Relaxed structures from a DFT study of these cases:
- tetrakis(dimethylamido)hafnium adsorbed on a full inhibitor layer of butanethiol (bound by BuSH → C4H9S* + H*; 5.1 per nm²) on bare C54-TiSi2(001)
- the reaction Hf(NMe2)4 → C8H23HfN4* + H* (by C-H scission; Hf(NMe2)4 = tetrakis(dimethylamido)hafnium) at a full inhibitor layer of butanethiol (bound by BuSH → C4H9S* + H*; 5.1 per nm²) on bare C54-TiSi2(001)
- the reaction Hf(NMe2)4 → Hf(NMe2)3* + NMe2* (Hf(NMe2)4 = tetrakis(dimethylamido)hafnium) at a full inhibitor layer of butanethiol (bound by BuSH → C4H9S* + H*; 5.1 per nm²) on bare C54-TiSi2(001)
- the reaction [C4H9S]* + Hf(NMe2)4 → NMe2* + [C4H9S]Hf(NMe2)3 (Hf(NMe2)4 = tetrakis(dimethylamido)hafnium) at a full inhibitor layer of butanethiol (bound by BuSH → C4H9S* + H*; 5.1 per nm²) on bare C54-TiSi2(001)
- tetrakis(dimethylamido)hafnium adsorbed on a full inhibitor layer of butanethiol (bound by BuSH → C4H9S* + H*; 5.1 per nm²), less one molecule per cell, on bare C54-TiSi2(001)
- the reaction [C4H9S]* + Hf(NMe2)4 → NMe2* + [C4H9S]Hf(NMe2)3 (Hf(NMe2)4 = tetrakis(dimethylamido)hafnium) at a full inhibitor layer of butanethiol (bound by BuSH → C4H9S* + H*; 5.1 per nm²), less one molecule per cell, on bare C54-TiSi2(001)
- the reaction Hf(NMe2)4 → C8H23HfN4* + H* (by C-H scission; Hf(NMe2)4 = tetrakis(dimethylamido)hafnium) at a full inhibitor layer of butanethiol (bound by BuSH → C4H9S* + H*; 5.1 per nm²), less one molecule per cell, on bare C54-TiSi2(001)

They can include metastable forms and reference structures, such as a clean host or a free molecule. Learned potentials proposed many of the starting structures, and made any amorphous part.

A slab (C36H94HfN4S7Si64Ti32), relaxed in r2SCAN+rVV10 with the first 48 atoms held:
238
Lattice="12.5473 0 0 -1.763 12.492 0 0 0 32.5" pbc="T T F"
Si 4.962 0.254 6
Ti 2.242 0.781 6
Si 12.07 1.307 6
Si 9.447 1.816 6
Ti 6.727 2.342 6
Si 4.008 2.869 6
Si 1.384 3.377 6
Ti 11.212 3.904 6
Si 8.493 4.43 6
Si 5.869 4.939 6
Ti 3.15 5.465 6
Si 0.43 5.992 6
Si 10.354 6.5 6
Ti 7.634 7.027 6
Si 4.915 7.553 6
Si 2.292 8.062 6
Ti -0.428 8.588 6
Si 9.4 9.115 6
Si 6.776 9.623 6
Ti 4.057 10.15 6
Si 1.338 10.676 6
Si -1.286 11.184 6
Ti 8.542 11.711 6
Si 5.822 12.238 6
Ti 0 0 8.127
Si 9.828 0.527 8.127
Si 7.204 1.035 8.127
Ti 4.485 1.562 8.127
Si 1.765 2.088 8.127
Si 11.689 2.596 8.127
Ti 8.97 3.123 8.127
Si 6.25 3.65 8.127
Si 3.627 4.158 8.127
Ti 0.907 4.684 8.127
Si 10.735 5.211 8.127
Si 8.112 5.719 8.127
Ti 5.392 6.246 8.127
Si 2.673 6.773 8.127
Si 0.049 7.281 8.127
Ti 9.877 7.808 8.127
Si 7.158 8.334 8.127
Si 4.534 8.842 8.127
Ti 1.815 9.369 8.127
Si -0.905 9.896 8.127
Si 9.019 10.404 8.127
Ti 6.299 10.931 8.127
Si 3.58 11.457 8.127
Si 0.956 11.965 8.127
Si -0.002 3.645 10.244
Si 6.297 7.262 10.237
Ti 3.585 7.8 10.232
Si 3.583 0.514 10.255
Si 0.929 1.043 10.254
Ti 10.775 1.563 10.318
Si 8.046 2.094 10.265
Si 5.45 2.576 10.294
Ti 2.688 3.172 10.3
Si 9.926 4.138 10.281
Ti 7.222 4.655 10.267
Si 4.494 5.186 10.308
Si 1.818 5.739 10.281
Ti 11.659 6.257 10.304
Si 8.93 6.769 10.273
Si 0.867 8.307 10.251
Si 10.758 8.866 10.272
Ti 8.093 9.336 10.252
Si 5.334 9.919 10.278
Si 2.776 10.415 10.314
Ti 0.008 10.939 10.345
Si 9.848 11.414 10.261
Si 7.21 11.992 10.282
Ti 6.283 0.008 10.366
Si 7.158 10.603 12.18
Si 11.502 0.187 12.301
Si 3.158 1.718 12.254
Si -0.421 4.785 12.29
Si 6.77 5.985 12.299
Si 3.873 6.506 12.343
Si 2.734 9.002 12.291
Si 0.269 9.388 12.329
Ti 8.545 0.863 12.442
Ti 0.48 2.329 12.419
Si 7.726 3.333 12.41
Si 10.937 7.567 12.424
Ti 5.717 8.506 12.362
Ti 2.311 11.714 12.448
Si 10.312 2.915 12.482
Ti 4.944 3.776 12.474
Si 2.227 4.542 12.506
Ti 9.437 5.454 12.464
Ti 1.214 6.973 12.508
Si 8.361 8.06 12.462
Ti 10.154 10.089 12.462
Si -0.316 12.392 12.518
Si 5.904 1.186 12.711
H 5.967 5.182 13.439
H 4.722 7.256 13.501
H 10.531 6.542 13.635
H 7.238 8.533 13.619
S 4.15 10.11 13.607
H 4.997 0.257 13.671
H 7.146 0.817 13.722
H 5.531 2.412 13.668
Si 8.243 11.766 13.867
S 3.311 3.797 14.429
S 0.719 11.583 14.427
S 11.709 2.217 14.499
S 8.502 4.384 14.494
S 0.762 6.744 14.819
S 9.37 10.204 14.912
H 2.939 1.376 14.997
H 11.501 4.546 15.039
H 3.343 6.117 15.045
H 7.107 6.331 15.02
H 0.518 9.121 15.244
H 3.688 8.48 15.324
C 3.818 9.563 15.334
H 4.871 5.294 15.421
C 11.969 3.692 15.54
C 3.784 5.218 15.483
C 2.875 0.459 15.585
H 0.496 3.887 15.581
C 7.67 5.603 15.61
H 2.879 10.029 15.641
H 10.743 12.086 15.578
H 3.145 12.28 15.598
H 9.486 6.725 15.812
H -0.865 8.184 15.81
C 0.231 8.211 15.773
H 5.885 9.442 15.913
H 5.22 11.059 15.979
C 10.286 11.256 16.117
H 5.004 2.162 16.212
H 6.967 5.037 16.229
C 4.991 10.01 16.198
C 4.18 0.182 16.313
H 2.033 0.561 16.277
C 8.714 6.297 16.465
H -1.465 10.612 16.496
H 7.679 8.163 16.698
H 8.672 12.48 16.805
H 10.299 3.375 16.85
C 11.387 3.493 16.93
C 3.336 5.07 16.924
H 6.84 0.671 16.969
C 4.802 1.405 16.978
H 2.242 5.077 16.965
H 9.214 5.554 17.094
H 1.916 8.201 17.091
H 2.263 11.889 17.064
C 0.825 8.192 17.174
C 9.366 11.74 17.221
H 3.67 4.112 17.337
H 3.56 7.156 17.254
C 8.133 7.401 17.341
H 11.771 2.563 17.364
H 11.436 5.598 17.379
H 0.644 10.309 17.539
H 9.98 8.488 17.577
H 8.756 10.908 17.586
C 6.091 1.017 17.687
H 4.103 1.851 17.694
C 3.893 6.233 17.734
H 4.987 6.238 17.658
H 0.565 7.252 17.673
C 4.72 9.859 17.691
C 11.729 4.656 17.857
H 4.492 8.816 17.924
H 3.824 10.435 17.95
H 0.013 0.651 18.018
H 0.27 4.707 17.976
H 7.331 6.997 17.969
C 0.395 9.368 18.046
H 6.521 1.846 18.248
C 9.213 8.032 18.209
H -0.694 9.361 18.162
H 6.777 9.703 18.339
H 6.163 11.355 18.321
H 5.907 0.201 18.392
H 1.915 2.636 18.441
C 10.133 12.353 18.388
H 7.309 3.842 18.522
H 5.564 4.127 18.469
C 5.898 10.318 18.54
H 2.731 0.313 18.703
H 9.702 7.28 18.834
H 10.785 11.593 18.834
H 8.818 8.809 18.868
H 10.316 1.204 19.017
C 6.448 4.211 19.104
H 9.977 4.526 19.133
C 11.067 4.53 19.222
C 3.476 6.241 19.195
H 6.63 5.28 19.296
H 2.387 6.236 19.293
H 2.135 9.378 19.345
C 10.952 0.423 19.443
C 1.045 9.33 19.423
C 2.031 2.715 19.535
H 5.674 10.245 19.608
H 11.357 3.597 19.713
H 3.863 5.367 19.728
H 3.852 7.127 19.713
C 2.905 0.517 19.771
H 2.161 3.772 19.778
H 8.534 12.132 19.834
H 11.345 5.355 19.883
H 0.795 8.402 19.944
N 3.145 1.924 20.016
H 1.08 2.381 19.98
H 0.714 10.162 20.046
H 1.99 12.398 20.091
H 2.012 0.159 20.309
H 11.497 0.857 20.284
N 6.276 3.475 20.333
H 8.314 2.912 20.521
H 6.306 0.369 20.67
C 7.521 3.431 21.083
Hf 4.658 2.599 21.23
H 7.894 4.44 21.314
C 6.123 0.076 21.712
H 3.905 11.565 21.694
H 7.387 2.901 22.032
H 5.158 5.618 22.166
H 5.346 12.474 22.193
N 5.282 1.046 22.384
N 3.826 4.023 22.401
H 3.464 6.105 22.35
H 1.75 4.327 22.72
C 4.226 5.383 22.682
H 2.289 2.644 22.807
C 2.574 3.675 23.046
C 5.085 0.732 23.779
H 4.379 5.545 23.759
H 2.852 12.238 23.912
H 2.644 3.752 24.141
H 6.037 0.712 24.331
H 4.443 1.477 24.251

A slab (C28H70S7Si64Ti32), relaxed in r2SCAN+rVV10 with the first 48 atoms held:
201
Lattice="12.5473 0 0 -1.763 12.492 0 0 0 27.5" pbc="T T F"
Si 4.962 0.254 6
Ti 2.242 0.781 6
Si 12.07 1.307 6
Si 9.447 1.816 6
Ti 6.727 2.342 6
Si 4.008 2.869 6
Si 1.384 3.377 6
Ti 11.212 3.904 6
Si 8.493 4.43 6
Si 5.869 4.939 6
Ti 3.15 5.465 6
Si 0.43 5.992 6
Si 10.354 6.5 6
Ti 7.634 7.027 6
Si 4.915 7.553 6
Si 2.292 8.062 6
Ti -0.428 8.588 6
Si 9.4 9.115 6
Si 6.776 9.623 6
Ti 4.057 10.15 6
Si 1.338 10.676 6
Si -1.286 11.184 6
Ti 8.542 11.711 6
Si 5.822 12.238 6
Ti 0 0 8.127
Si 9.828 0.527 8.127
Si 7.204 1.035 8.127
Ti 4.485 1.562 8.127
Si 1.765 2.088 8.127
Si 11.689 2.596 8.127
Ti 8.97 3.123 8.127
Si 6.25 3.65 8.127
Si 3.627 4.158 8.127
Ti 0.907 4.684 8.127
Si 10.735 5.211 8.127
Si 8.112 5.719 8.127
Ti 5.392 6.246 8.127
Si 2.673 6.773 8.127
Si 0.049 7.281 8.127
Ti 9.877 7.808 8.127
Si 7.158 8.334 8.127
Si 4.534 8.842 8.127
Ti 1.815 9.369 8.127
Si -0.905 9.896 8.127
Si 9.019 10.404 8.127
Ti 6.299 10.931 8.127
Si 3.58 11.457 8.127
Si 0.956 11.965 8.127
Si -0.003 3.642 10.246
Si 6.298 7.262 10.238
Ti 3.585 7.801 10.235
Si 0.868 8.31 10.248
Si 3.585 0.511 10.254
Si 0.931 1.041 10.255
Ti 10.776 1.56 10.317
Si 8.047 2.094 10.264
Si 5.45 2.578 10.296
Ti 2.689 3.169 10.301
Si 9.926 4.138 10.281
Ti 7.221 4.656 10.266
Si 4.493 5.185 10.306
Si 1.82 5.739 10.273
Ti 11.661 6.254 10.304
Si 8.929 6.768 10.273
Si 10.756 8.864 10.273
Ti 8.094 9.334 10.252
Si 5.333 9.92 10.279
Si 2.776 10.419 10.316
Ti 0.008 10.937 10.346
Si 9.849 11.411 10.262
Si 7.21 11.991 10.282
Ti 6.284 0.009 10.37
Si 7.159 10.601 12.18
Si 11.504 0.183 12.301
Si 3.169 1.71 12.253
Si -0.415 4.783 12.293
Si 6.761 5.979 12.304
Si 3.883 6.502 12.346
Si 2.732 9.008 12.291
Si 0.262 9.38 12.328
Ti 8.545 0.863 12.441
Ti 0.484 2.323 12.422
Si 7.722 3.331 12.402
Si 10.938 7.562 12.424
Ti 5.715 8.504 12.365
Si 10.315 2.913 12.48
Ti 4.94 3.778 12.477
Si 2.223 4.553 12.498
Ti 9.435 5.451 12.464
Ti 1.221 6.973 12.492
Si 8.358 8.053 12.461
Ti 10.148 10.084 12.464
Ti 2.326 11.726 12.457
Si -0.311 12.382 12.519
Si 5.909 1.201 12.724
H 5.957 5.174 13.45
H 4.711 7.261 13.514
H 10.536 6.538 13.633
H 7.235 8.527 13.62
S 4.15 10.125 13.595
H 5.008 0.263 13.694
H 7.154 0.826 13.728
H 5.53 2.424 13.687
Si 8.241 11.767 13.867
S 3.266 3.755 14.407
S 0.73 11.559 14.426
S 11.704 2.201 14.494
S 8.5 4.376 14.487
S 0.783 6.708 14.788
S 9.354 10.196 14.915
H 11.532 4.534 15.035
H 2.792 1.356 15.084
H 3.528 6.045 15.138
H 6.979 6.212 15.075
H 3.718 8.518 15.341
H 0.64 9.079 15.269
C 3.808 9.607 15.327
C 11.957 3.666 15.55
H 10.747 12.069 15.539
C 2.767 0.416 15.638
H 0.486 3.833 15.633
C 3.742 5.075 15.594
C 7.673 5.574 15.628
H 9.281 6.996 15.617
H 2.849 10.045 15.611
H 4.876 0.03 15.74
H 4.824 4.972 15.706
H -0.786 8.192 15.802
C 0.311 8.17 15.773
H 5.887 9.645 15.872
H 5.076 11.189 16.041
C 10.307 11.241 16.095
C 4.949 10.111 16.198
H 1.894 0.433 16.297
H 7.098 4.97 16.337
C 8.717 6.406 16.35
C 4.049 0.219 16.433
H -1.43 10.596 16.446
H 4.494 2.302 16.624
H 10.226 3.431 16.793
H 2.005 5.277 16.821
H 9.438 5.739 16.831
H 8.728 12.477 16.846
C 11.315 3.478 16.914
C 3.036 4.929 16.932
H 7.454 8.057 16.899
H 1.98 8.052 17.118
H 2.199 11.825 17.073
H 2.992 3.876 17.225
C 0.886 8.09 17.179
C 9.436 11.734 17.234
C 4.392 1.435 17.285
H 11.623 2.519 17.344
H 6.52 1.055 17.413
H 11.526 5.567 17.375
C 8.114 7.337 17.396
H 9.803 8.679 17.489
H 0.574 7.152 17.65
H 0.761 10.202 17.574
H 8.839 10.908 17.632
H 3.838 6.768 17.698
C 4.716 9.84 17.68
H 4.59 8.764 17.843
C 11.699 4.605 17.869
H 0.102 0.662 17.957
H 3.56 1.656 17.964
C 3.745 5.726 18.022
H 3.776 10.311 17.988
C 5.675 1.244 18.08
H 0.229 4.556 18.061
H 4.769 5.349 18.135
H 7.488 6.76 18.087
H -0.623 9.284 18.138
C 0.469 9.263 18.06
C 9.201 8.072 18.17
H 6.799 9.868 18.263
H 6.002 11.433 18.398
C 10.264 12.346 18.359
C 5.863 10.358 18.538
H 5.91 2.13 18.672
H 9.873 7.365 18.664
H -1.591 11.59 18.749
H 5.596 0.396 18.765
H 8.79 8.732 18.936
H 9.864 4.653 19.027
H 10.464 1.149 19.114
C 10.941 4.549 19.188
H 2.003 6.057 19.266
C 3.017 5.66 19.357
H 2.166 9.146 19.409
C 11.15 0.384 19.485
C 1.074 9.185 19.455
H 5.687 10.174 19.599
H 11.106 3.596 19.696
H 2.936 4.627 19.707
H 11.256 5.346 19.866
H 8.784 12.073 19.916
H 0.737 8.283 19.974
H 3.533 6.236 20.128
H 0.794 10.045 20.065
H 11.744 0.826 20.287

A slab (C36H94HfN4S7Si64Ti32), relaxed in r2SCAN+rVV10 with the first 48 atoms held:
238
Lattice="12.5473 0 0 -1.763 12.492 0 0 0 32.5" pbc="T T F"
Si 4.962 0.254 6
Ti 2.242 0.781 6
Si 12.07 1.307 6
Si 9.447 1.816 6
Ti 6.727 2.342 6
Si 4.008 2.869 6
Si 1.384 3.377 6
Ti 11.212 3.904 6
Si 8.493 4.43 6
Si 5.869 4.939 6
Ti 3.15 5.465 6
Si 0.43 5.992 6
Si 10.354 6.5 6
Ti 7.634 7.027 6
Si 4.915 7.553 6
Si 2.292 8.062 6
Ti -0.428 8.588 6
Si 9.4 9.115 6
Si 6.776 9.623 6
Ti 4.057 10.15 6
Si 1.338 10.676 6
Si -1.286 11.184 6
Ti 8.542 11.711 6
Si 5.822 12.238 6
Ti 0 0 8.127
Si 9.828 0.527 8.127
Si 7.204 1.035 8.127
Ti 4.485 1.562 8.127
Si 1.765 2.088 8.127
Si 11.689 2.596 8.127
Ti 8.97 3.123 8.127
Si 6.25 3.65 8.127
Si 3.627 4.158 8.127
Ti 0.907 4.684 8.127
Si 10.735 5.211 8.127
Si 8.112 5.719 8.127
Ti 5.392 6.246 8.127
Si 2.673 6.773 8.127
Si 0.049 7.281 8.127
Ti 9.877 7.808 8.127
Si 7.158 8.334 8.127
Si 4.534 8.842 8.127
Ti 1.815 9.369 8.127
Si -0.905 9.896 8.127
Si 9.019 10.404 8.127
Ti 6.299 10.931 8.127
Si 3.58 11.457 8.127
Si 0.956 11.965 8.127
Si 0.008 3.639 10.24
Si 6.292 7.267 10.237
Ti 3.584 7.801 10.231
Si 0.866 8.31 10.248
Si 3.576 0.518 10.267
Si 0.94 1.038 10.257
Ti 10.783 1.548 10.293
Si 8.052 2.092 10.263
Si 5.447 2.577 10.293
Ti 2.694 3.165 10.308
Si 9.919 4.149 10.258
Ti 7.216 4.66 10.263
Si 4.493 5.184 10.311
Si 1.828 5.727 10.288
Ti 11.662 6.254 10.313
Si 8.927 6.775 10.269
Si 10.753 8.871 10.273
Ti 8.086 9.342 10.255
Si 5.33 9.927 10.283
Si 2.768 10.427 10.315
Ti 0.003 10.939 10.344
Si 9.848 11.415 10.272
Si 7.211 11.992 10.286
Ti 6.281 0.016 10.377
Si 7.154 10.613 12.191
Si 11.478 0.201 12.327
Si 3.159 1.714 12.275
Si 10.24 2.94 12.332
Si -0.407 4.77 12.291
Si 6.761 5.989 12.297
Si 3.864 6.508 12.347
Si 2.739 9.01 12.281
Si 0.274 9.391 12.324
Ti 0.466 2.336 12.435
Si 7.693 3.335 12.416
Ti 9.424 5.46 12.449
Si 10.921 7.571 12.423
Ti 5.71 8.504 12.368
Ti 8.557 0.874 12.453
Ti 4.964 3.772 12.484
Si 2.255 4.522 12.546
Ti 1.209 6.973 12.491
Si 8.349 8.055 12.455
Ti 10.148 10.09 12.471
Ti 2.315 11.716 12.475
Si -0.338 12.37 12.52
Si 5.903 1.161 12.751
H 5.988 5.183 13.45
H 4.697 7.268 13.508
H 10.492 6.536 13.631
H 7.235 8.524 13.617
S 4.152 10.112 13.614
H 4.998 0.243 13.747
H 7.164 0.82 13.74
H 5.541 2.401 13.678
Si 8.234 11.775 13.901
S 8.526 4.278 14.442
S 0.684 11.537 14.426
S 3.409 3.814 14.471
S -0.262 2.035 14.663
S 0.624 6.685 14.765
S 9.303 10.149 14.915
H 11.844 4.393 15.005
H -0.344 8.883 15.039
H 2.851 1.313 15.135
H 4.72 5.74 15.103
H 7.277 6.285 15.08
H 3.196 8.614 15.259
C 3.687 9.588 15.313
H 2.984 5.996 15.367
C 3.807 5.288 15.494
C 11.828 3.506 15.641
C 7.665 5.413 15.613
H 2.954 10.326 15.641
C 2.577 0.394 15.658
C -0.142 8.049 15.713
H 10.341 12.106 15.901
H 10.798 3.355 15.964
H 6.822 4.86 16.038
H 5.493 8.674 16.048
H 5.557 10.424 15.995
H 1.569 0.534 16.052
H 11.439 7.663 16.057
H 9.516 6.311 16.229
C 4.9 9.578 16.23
H -1.28 10.625 16.175
C 10.264 11.058 16.2
H 4.579 0.106 16.422
H 1.183 4.027 16.451
C 8.645 5.833 16.695
H 1.176 9.453 16.676
C 3.545 0.095 16.789
H 10.268 1.011 16.819
C 0.207 3.707 16.826
H 9.204 2.411 16.886
C 0.714 8.488 16.906
C 3.979 4.949 16.966
H 1.537 7.782 17.043
H 4.861 4.313 17.117
H 6.535 12.076 17.091
H 7.249 0.999 17.198
H 9.022 4.947 17.219
H -0.698 5.612 17.236
H 7.72 7.711 17.166
H 1.595 11.583 17.194
H 3.118 4.38 17.329
H 0.368 2.757 17.353
H 4.961 6.814 17.368
C 9.784 1.716 17.516
H 3.544 2.121 17.5
H 3.226 6.859 17.513
C 9.622 10.887 17.562
H 8.609 11.302 17.563
C 8 6.79 17.69
C 4.466 9.66 17.693
C 7.888 0.325 17.796
C -0.342 4.745 17.803
C 4.103 6.25 17.751
H 9.518 9.818 17.782
C 3.368 1.12 17.907
H 3.662 8.942 17.876
H 4.026 10.649 17.869
H 10.572 2.285 18.016
H 7.068 6.344 18.058
H -0.907 9.262 18.09
H 2.321 1.103 18.233
C -0.057 8.587 18.215
H 11.328 4.337 18.319
H 1.484 5.774 18.311
H -0.481 7.607 18.45
N 8.937 1.046 18.479
H 9.84 7.564 18.529
H 6.432 10.102 18.518
H -1.037 11.345 18.506
H 5.485 12.284 18.503
H 12.105 0.156 18.56
H 5.994 8.397 18.564
H 7.612 3.489 18.747
C 5.602 9.408 18.674
C 10.446 11.561 18.658
H 5.331 0.987 18.83
C 0.709 5.19 18.81
C 8.905 7.113 18.869
C 4.28 0.873 19.1
H 5.901 3.498 19.209
H 1.251 10.042 19.155
H 1.197 4.329 19.278
C 4.214 6.092 19.26
H 9.161 6.206 19.423
C 0.818 9.059 19.367
H 5.164 5.646 19.548
H 1.648 8.365 19.533
H 2.38 12.355 19.499
C 6.925 3.638 19.589
H 3.417 5.455 19.649
H 0.292 5.806 19.609
H 8.43 7.812 19.562
H 5.261 9.519 19.705
H 4.141 7.061 19.76
H 4.071 1.577 19.908
H 7.018 4.688 19.908
H -0.216 2.751 19.983
C 10.022 11.096 20.045
H 10.144 10.013 20.136
H 8.969 11.33 20.231
H 0.255 9.136 20.299
H 11.627 1.208 20.473
Hf 8.897 1.608 20.456
N 7.223 2.724 20.672
H 11.008 4.885 20.666
C 11.723 2.263 20.758
H 10.616 11.563 20.833
H 5.428 11.731 20.797
N 10.415 2.867 20.902
C 10.464 4.234 21.364
H 6.579 10.555 21.449
H 5.264 2.714 21.464
H 9.452 4.628 21.474
C 6.092 11.523 21.645
H -0.252 2.289 21.698
N 8.816 0.098 21.822
C 6.306 2.869 21.778
H 6.36 3.877 22.219
H 10.967 4.313 22.339
H 5.456 11.399 22.533
H 6.537 2.145 22.561
H 8.481 11.408 22.843
C 7.92 12.349 22.953
H 10.406 0.668 23.062
H 7.35 12.278 23.891

A slab (C28H70S7Si64Ti32), relaxed in r2SCAN+rVV10 with the first 48 atoms held:
201
Lattice="12.5473 0 0 -1.763 12.492 0 0 0 27.5" pbc="T T F"
Si 4.962 0.254 6
Ti 2.242 0.781 6
Si 12.07 1.307 6
Si 9.447 1.816 6
Ti 6.727 2.342 6
Si 4.008 2.869 6
Si 1.384 3.377 6
Ti 11.212 3.904 6
Si 8.493 4.43 6
Si 5.869 4.939 6
Ti 3.15 5.465 6
Si 0.43 5.992 6
Si 10.354 6.5 6
Ti 7.634 7.027 6
Si 4.915 7.553 6
Si 2.292 8.062 6
Ti -0.428 8.588 6
Si 9.4 9.115 6
Si 6.776 9.623 6
Ti 4.057 10.15 6
Si 1.338 10.676 6
Si -1.286 11.184 6
Ti 8.542 11.711 6
Si 5.822 12.238 6
Ti 0 0 8.127
Si 9.828 0.527 8.127
Si 7.204 1.035 8.127
Ti 4.485 1.562 8.127
Si 1.765 2.088 8.127
Si 11.689 2.596 8.127
Ti 8.97 3.123 8.127
Si 6.25 3.65 8.127
Si 3.627 4.158 8.127
Ti 0.907 4.684 8.127
Si 10.735 5.211 8.127
Si 8.112 5.719 8.127
Ti 5.392 6.246 8.127
Si 2.673 6.773 8.127
Si 0.049 7.281 8.127
Ti 9.877 7.808 8.127
Si 7.158 8.334 8.127
Si 4.534 8.842 8.127
Ti 1.815 9.369 8.127
Si -0.905 9.896 8.127
Si 9.019 10.404 8.127
Ti 6.299 10.931 8.127
Si 3.58 11.457 8.127
Si 0.956 11.965 8.127
Si 0 3.644 10.243
Si 6.294 7.266 10.235
Ti 3.584 7.799 10.232
Si 3.577 0.514 10.257
Si 0.937 1.041 10.256
Ti 10.78 1.552 10.291
Si 8.049 2.097 10.266
Si 5.447 2.578 10.291
Ti 2.691 3.167 10.301
Si 9.916 4.154 10.261
Ti 7.213 4.66 10.263
Si 4.487 5.19 10.31
Si 1.823 5.736 10.281
Ti 11.661 6.25 10.313
Si 8.927 6.774 10.272
Si 0.865 8.307 10.251
Si 10.753 8.872 10.273
Ti 8.087 9.343 10.258
Si 5.332 9.926 10.281
Si 2.773 10.417 10.318
Ti 0.006 10.94 10.347
Si 9.848 11.417 10.272
Si 7.21 11.995 10.289
Ti 6.281 0.015 10.376
Si 7.163 10.617 12.198
Si 11.486 0.206 12.321
Si 3.161 1.714 12.254
Si 10.234 2.948 12.334
Si -0.408 4.768 12.308
Si 6.756 5.986 12.294
Si 2.73 8.993 12.292
Si 0.268 9.386 12.33
Ti 0.469 2.331 12.442
Si 7.702 3.346 12.426
Si 3.866 6.509 12.352
Si 10.926 7.572 12.416
Ti 5.72 8.505 12.361
Ti 8.556 0.88 12.455
Ti 4.954 3.778 12.472
Si 2.235 4.535 12.515
Ti 9.426 5.469 12.462
Ti 1.207 6.965 12.504
Si 8.355 8.056 12.459
Ti 10.148 10.091 12.472
Ti 2.319 11.717 12.466
Si -0.322 12.387 12.522
Si 5.902 1.167 12.739
H 5.959 5.178 13.44
H 4.715 7.25 13.51
H 10.519 6.547 13.631
H 7.237 8.527 13.621
S 4.15 10.091 13.602
H 5.008 0.24 13.73
H 7.158 0.826 13.737
H 5.532 2.409 13.668
Si 8.245 11.794 13.898
S 3.322 3.777 14.408
S 0.723 11.572 14.427
S 8.527 4.346 14.487
S -0.133 1.969 14.695
S 0.704 6.716 14.804
S 9.327 10.181 14.919
H 7.059 6.235 15.016
H 3.232 1.263 15.121
H 3.303 6.052 15.241
H -0.984 8.352 15.215
H 3.81 8.428 15.32
C 3.831 9.52 15.321
H 11.325 3.975 15.444
H 0.617 9.067 15.355
H 0.532 4.142 15.48
H 4.852 5.223 15.533
C 3.766 5.122 15.581
C 7.654 5.53 15.602
C 0.019 8.196 15.63
H 2.845 9.89 15.604
H 10.771 11.987 15.629
C 2.864 0.389 15.66
C -0.291 3.471 15.722
H 9.359 6.817 15.838
H 5.902 9.68 15.87
H 5.002 11.168 16.049
H 1.922 0.666 16.138
H 5.059 2.334 16.079
C 10.34 11.122 16.133
H 2.967 11.938 16.134
H 6.975 4.928 16.214
C 4.936 10.084 16.2
H -1.396 10.44 16.396
C 8.65 6.273 16.475
H 6.32 1.267 16.681
C 2.11 12.357 16.67
H 7.443 8.013 16.837
C 5.441 1.846 16.98
C 3.309 4.744 16.981
H 3.457 3.672 17.14
H 2.231 4.92 17.062
H 9.237 5.55 17.051
C -0.044 8.041 17.14
H 8.828 12.326 17.056
C -0.279 3.108 17.198
H 1.652 11.537 17.236
C 9.533 11.537 17.346
H 11.482 2.371 17.401
H 0.675 2.623 17.44
H 1.853 7.095 17.428
H -0.634 7.156 17.399
C 7.963 7.249 17.427
H 1.909 8.843 17.484
C 4.39 0.946 17.623
H -0.589 8.902 17.551
H 5.774 2.627 17.668
C 4.728 9.789 17.681
H 8.934 10.696 17.707
C 1.321 7.975 17.802
H 9.699 8.479 17.811
H 4.708 8.704 17.837
H 11.118 4.792 17.875
H 0.295 5.07 17.867
H 3.935 6.584 17.921
H 3.547 1.543 17.991
H 5.13 5.304 17.967
H 7.195 6.721 18.003
H 3.748 10.165 17.994
H 0.275 0.361 18.1
C -0.468 4.32 18.103
C 4.057 5.505 18.068
H 6.803 10.054 18.231
C 8.956 7.909 18.373
H 5.826 11.505 18.426
H 4.824 0.459 18.503
C 5.82 10.417 18.536
C 10.436 12.033 18.471
H -1.425 11.228 18.761
H 9.496 7.161 18.96
H 8.465 8.591 19.07
C 1.239 7.941 19.321
H 10.717 0.811 19.412
C 3.586 5.109 19.46
C -0.401 3.958 19.58
H 3.751 4.043 19.634
H 2.517 5.3 19.578
H 5.688 10.183 19.594
C 11.4 0.002 19.683
H 0.675 7.07 19.664
H 0.733 8.832 19.705
H 11.361 3.248 19.846
H 0.558 3.493 19.825
H 2.23 7.897 19.777
H 9.034 11.675 20.084
H -0.517 4.836 20.219
H 4.113 5.662 20.241
H 12.05 0.366 20.48
